Relaxed structures from a DFT study of gaseous Zr(OH)3; name: trihydroxozirconium

They can include metastable forms and fragments. An ion may have rearranged or come apart. Learned potentials proposed many of the starting structures.

The neutral form of Zr(OH)3 (3 H, 3 O and 1 Zr atoms, doublet), relaxed in ωB97X-D3(BJ):
7
pbc="F F F"
Zr 0 0 0
O -0.278 -1.067 1.591
H -0.415 -1.592 2.373
O 1.19 -0.631 -1.39
H 1.775 -0.938 -2.075
O -0.911 1.697 -0.201
H -1.361 2.531 -0.297

The cation of Zr(OH)3 (3 H, 3 O and 1 Zr atoms, charge +1, singlet), relaxed in ωB97X-D3(BJ):
7
pbc="F F F"
Zr -0.454 -0.257 -0.248
O -0.313 -1.07 1.433
H -0.107 -1.383 2.318
O 0.98 -0.627 -1.394
H 1.808 -0.728 -1.871
O -0.915 1.557 -0.175
H -0.999 2.507 -0.063

The anion of Zr(OH)3 (3 H, 3 O and 1 Zr atoms, charge -1, singlet), relaxed in ωB97X-D3(BJ):
7
pbc="F F F"
Zr 0.079 -0.039 0.008
O -0.926 -1.726 0.323
H -1.794 -2.05 0.093
O -0.449 1.188 -1.474
H -0.926 1.963 -1.144
O 1.947 0.037 0.719
H 2.068 0.626 1.475
